Relaxed structures from a DFT study of a free-standing 4.12 nm thick (0001) film of WC (P-6m2); 29 atomic layers, both faces W-terminated

They can include metastable forms, forms that only their symmetry keeps from distorting, and reference structures, such as a clean host or a free molecule. Many lattices were held, and may come from another functional.

A film (14 C and 15 W atoms), relaxed in PBEsol:
29
Lattice="2.9164 0 0 1.4582 2.5256 0 0 0 54.8" pbc="T T F"
W 0 0 7.647
C 1.458 0.842 8.993
W 0 0 10.433
C 1.458 0.842 11.838
W 0 0 13.264
C 1.458 0.842 14.67
W 0 0 16.09
C 1.458 0.842 17.501
W 0 0 18.916
C 1.458 0.842 20.329
W 0 0 21.743
C 1.458 0.842 23.157
W 0 0 24.571
C 1.458 0.842 25.986
W 0 0 27.4
C 1.458 0.842 28.814
W 0 0 30.229
C 1.458 0.842 31.643
W 0 0 33.057
C 1.458 0.842 34.471
W 0 0 35.884
C 1.458 0.842 37.299
W 0 0 38.71
C 1.458 0.842 40.13
W 0 0 41.536
C 1.458 0.842 42.962
W 0 0 44.367
C 1.458 0.842 45.807
W 0 0 47.153

A film (14 C and 15 W atoms), relaxed in r2SCAN:
29
Lattice="2.9164 0 0 1.4582 2.5257 0 0 0 54.8" pbc="T T F"
W 0 0 7.566
C 1.458 0.842 8.921
W 0 0 10.366
C 1.458 0.842 11.775
W 0 0 13.209
C 1.458 0.842 14.618
W 0 0 16.045
C 1.458 0.842 17.461
W 0 0 18.884
C 1.458 0.842 20.302
W 0 0 21.722
C 1.458 0.842 23.142
W 0 0 24.561
C 1.458 0.842 25.981
W 0 0 27.4
C 1.458 0.842 28.819
W 0 0 30.239
C 1.458 0.842 31.658
W 0 0 33.078
C 1.458 0.842 34.498
W 0 0 35.916
C 1.458 0.842 37.339
W 0 0 38.755
C 1.458 0.842 40.182
W 0 0 41.591
C 1.458 0.842 43.025
W 0 0 44.434
C 1.458 0.842 45.879
W 0 0 47.234
